Relaxed structures from a DFT study of these cases:
- bulk wurtzite AlN; stress-free
- bulk fcc Ir; stress-free
- a shorted capacitor of wurtzite AlN (0001) between Ir(110) electrodes; 8 cation planes thick, fcc Ir strained to fit the film, abrupt single-domain model

They can include metastable forms, forms that only their symmetry keeps from distorting, and reference structures, such as a clean host or a free molecule. Many lattices were held, and may come from another functional. Learned potentials proposed many of the starting structures, and made any amorphous part.

A periodic stack of film and electrode (40 Al, 28 Ir and 40 N atoms), relaxed in r2SCAN+rVV10 with its third lattice vector free:
108
Lattice="0 5.3705 0 -7.7517 2.6853 0 -1.1819 -1.2324 29.9325" pbc="T T T"
Al -6.384 5.339 0.108
N -0.193 -0.012 1.883
N -4.823 2.673 1.882
N -1.711 2.685 1.87
N -3.307 5.37 1.867
N -6.386 5.355 1.971
Al -1.743 0.89 2.446
Al -3.276 3.575 2.447
Al -6.384 3.551 2.482
Al -0.188 3.579 2.494
Al -4.83 6.264 2.492
N -1.738 0.889 4.357
N -6.385 3.562 4.381
N -3.282 3.574 4.357
N -0.189 3.575 4.386
N -4.83 6.26 4.386
Al -6.385 5.36 4.947
Al -7.942 2.679 4.956
Al -4.829 2.679 4.957
Al -1.739 2.675 4.95
Al -3.281 5.361 4.95
N -7.94 2.678 6.856
N -4.833 2.678 6.856
N -1.738 2.674 6.851
N -6.387 5.361 6.851
N -3.284 5.359 6.853
Al -1.737 0.887 7.435
Al -6.386 3.572 7.431
Al -3.284 3.571 7.437
Al -7.938 6.255 7.429
Al -4.836 6.256 7.431
N -1.738 0.89 9.334
N -6.388 3.573 9.334
N -3.286 3.571 9.337
N -7.94 6.255 9.333
N -4.838 6.258 9.334
Al -7.94 2.677 9.908
Al -4.838 2.678 9.915
Al -1.736 2.677 9.921
Al -6.388 5.363 9.915
Al -3.287 5.363 9.911
N -7.943 2.677 11.806
N -4.841 2.68 11.82
N -1.737 2.676 11.829
N -6.388 5.365 11.818
N -3.285 5.363 11.807
Al -1.738 0.878 12.399
Al -6.4 3.572 12.391
Al -3.291 3.58 12.399
Al -7.936 6.266 12.4
Al -4.829 6.256 12.391
N -4.815 0.887 14.289
N -1.737 0.874 14.303
N -6.413 3.575 14.291
N -3.294 3.584 14.302
N -7.93 6.272 14.304
Al -1.736 2.669 14.849
Al -7.947 2.684 14.921
Al -4.857 2.682 14.85
Al -6.368 5.369 14.856
Al -3.279 5.368 14.916
N -4.896 2.705 16.727
N -1.733 2.675 16.712
N -6.328 5.392 16.736
N -7.974 2.69 16.875
N -3.251 5.374 16.863
Al -3.29 3.516 17.304
Al -7.935 6.202 17.314
Al -4.837 0.952 17.425
Al -6.38 3.635 17.418
Al -1.741 0.992 17.592
Ir -7.548 2.426 19.389
Ir -3.644 5.112 19.391
Ir -3.658 2.392 19.486
Ir -7.531 5.071 19.497
Ir -5.614 1.058 20.712
Ir -1.718 1.075 20.706
Ir -5.577 3.746 20.713
Ir -1.719 3.739 20.734
Ir -7.535 2.405 22.012
Ir -3.655 5.088 22.019
Ir -3.66 2.408 22.14
Ir -7.533 5.089 22.165
Ir -5.589 1.066 23.437
Ir -1.725 1.055 23.434
Ir -5.594 3.749 23.43
Ir -1.718 3.755 23.437
Ir -7.519 2.414 24.776
Ir -3.652 2.406 24.815
Ir -3.672 5.083 24.794
Ir -7.537 5.095 24.852
Ir -5.602 1.062 26.193
Ir -1.708 1.063 26.162
Ir -5.613 3.75 26.17
Ir -1.707 3.753 26.185
Ir -7.538 2.398 27.42
Ir -3.657 2.407 27.437
Ir -3.63 5.088 27.427
Ir -7.541 5.085 27.577
N -1.262 2.338 29.338
N -6.118 5.024 29.342
N -2.949 -0.356 29.397
N -4.426 2.33 29.386
N -7.562 2.344 29.468
Al -5.995 1.42 29.893
Al -2.845 1.44 29.888
Al -4.534 4.125 29.88
Al -1.377 4.104 29.894
